Relaxed structures: MgCd3Te4

In MgCd3Te4, every Mg atom was replaced by Be, Zn or Hg. Each began in the structure of MgCd3Te4, and the atoms and the lattice relaxed within its symmetry.

MgCd3Te4 (Amm2), relaxed in r2SCAN (our DFT code):
{"group": "Amm2", "cell": {"a": 4.626, "b": 9.241, "c": 13.054}, "sites": [["Cd", "2a", 0, 0, 0.5016], ["Cd", "4e", 0.5, 0.2489, 0.7508], ["Mg", "2a", 0, 0, 0.9999], ["Te", "2b", 0.5, 0, 0.376], ["Te", "2b", 0.5, 0, 0.8786], ["Te", "4d", 0, 0.247, 0.1246]]}

MgCd3Te4 (Amm2), relaxed in vdW-DF2 (VASP):
{"group": "Amm2", "cell": {"a": 4.78, "b": 9.546, "c": 13.483}, "sites": [["Cd", "2a", 0, 0, 0.502], ["Cd", "4e", 0.5, 0.2482, 0.7508], ["Mg", "2a", 0, 0, 0.9996], ["Te", "2b", 0.5, 0, 0.376], ["Te", "2b", 0.5, 0, 0.8815], ["Te", "4d", 0, 0.2442, 0.1232]]}

BeCd3Te4 (Amm2), relaxed in r2SCAN (our DFT code):
{"group": "Amm2", "cell": {"a": 4.459, "b": 8.964, "c": 12.748}, "sites": [["Be", "2a", 0, 0, 0.0023], ["Cd", "2a", 0, 0, 0.5042], ["Cd", "4e", 0.5, 0.2445, 0.7507], ["Te", "2b", 0.5, 0, 0.375], ["Te", "2b", 0.5, 0, 0.8946], ["Te", "4d", 0, 0.228, 0.1148]]}

BeCd3Te4 (Amm2), relaxed in PBEsol (our DFT code):
{"group": "Amm2", "cell": {"a": 4.413, "b": 8.872, "c": 12.609}, "sites": [["Be", "2a", 0, 0, 0.0013], ["Cd", "2a", 0, 0, 0.5047], ["Cd", "4e", 0.5, 0.2443, 0.7507], ["Te", "2b", 0.5, 0, 0.3751], ["Te", "2b", 0.5, 0, 0.895], ["Te", "4d", 0, 0.2276, 0.1148]]}

BeCd3Te4 (Amm2), relaxed in vdW-DF2 (VASP):
{"group": "Amm2", "cell": {"a": 4.615, "b": 9.257, "c": 13.187}, "sites": [["Be", "2a", 0, 0, 0.0043], ["Cd", "2a", 0, 0, 0.5032], ["Cd", "4e", 0.5, 0.2439, 0.7505], ["Te", "2b", 0.5, 0, 0.3746], ["Te", "2b", 0.5, 0, 0.8966], ["Te", "4d", 0, 0.2259, 0.1136]]}

ZnCd3Te4 (Amm2), relaxed in r2SCAN (our DFT code):
{"group": "Amm2", "cell": {"a": 4.55, "b": 9.121, "c": 12.916}, "sites": [["Cd", "2a", 0, 0, 0.5023], ["Cd", "4e", 0.5, 0.2473, 0.7509], ["Te", "2b", 0.5, 0, 0.3755], ["Te", "2b", 0.5, 0, 0.8858], ["Te", "4d", 0, 0.2395, 0.1205], ["Zn", "2a", 0, 0, 0.0006]]}

ZnCd3Te4 (Amm2), relaxed in PBEsol (our DFT code):
{"group": "Amm2", "cell": {"a": 4.508, "b": 9.032, "c": 12.781}, "sites": [["Cd", "2a", 0, 0, 0.5024], ["Cd", "4e", 0.5, 0.2472, 0.7509], ["Te", "2b", 0.5, 0, 0.3755], ["Te", "2b", 0.5, 0, 0.8857], ["Te", "4d", 0, 0.2396, 0.1207], ["Zn", "2a", 0, 0, 0.0004]]}

ZnCd3Te4 (Amm2), relaxed in vdW-DF2 (VASP):
{"group": "Amm2", "cell": {"a": 4.734, "b": 9.472, "c": 13.41}, "sites": [["Cd", "2a", 0, 0, 0.5017], ["Cd", "4e", 0.5, 0.2476, 0.7508], ["Te", "2b", 0.5, 0, 0.3755], ["Te", "2b", 0.5, 0, 0.8853], ["Te", "4d", 0, 0.2403, 0.1209], ["Zn", "2a", 0, 0, 0.0011]]}

HgCd3Te4 (Amm2), relaxed in r2SCAN (our DFT code):
{"group": "Amm2", "cell": {"a": 4.644, "b": 9.279, "c": 13.111}, "sites": [["Cd", "2a", 0, 0, 0.5007], ["Cd", "4e", 0.5, 0.2493, 0.2508], ["Hg", "2a", 0, 0, 0.0008], ["Te", "2b", 0.5, 0, 0.3761], ["Te", "2b", 0.5, 0, 0.8751], ["Te", "4d", 0, 0.2494, 0.6263]]}

HgCd3Te4 (Amm2), relaxed in vdW-DF2 (VASP):
{"group": "Amm2", "cell": {"a": 4.834, "b": 9.66, "c": 13.649}, "sites": [["Cd", "2a", 0, 0, 0.5004], ["Cd", "4e", 0.5, 0.2492, 0.2509], ["Hg", "2a", 0, 0, 0.0012], ["Te", "2b", 0.5, 0, 0.3759], ["Te", "2b", 0.5, 0, 0.8738], ["Te", "4d", 0, 0.2478, 0.627]]}
